Relaxed crystal structures

Cr3B2 (P4/mbm), relaxed in r2SCAN:
{"group": "P4/mbm", "cell": {"a": 5.562, "c": 2.873}, "sites": [["Cr", "2a", 0, 0, 0], ["Cr", "4h", 0.1766, 0.6766, 0.5], ["B", "4g", 0.3853, 0.8853, 0]]}

HfMo2B2 (P4/mbm), relaxed in r2SCAN:
{"group": "P4/mbm", "cell": {"a": 6.161, "c": 3.222}, "sites": [["Hf", "2a", 0, 0, 0], ["Mo", "4h", 0.1716, 0.6716, 0.5], ["B", "4g", 0.3938, 0.8938, 0]]}
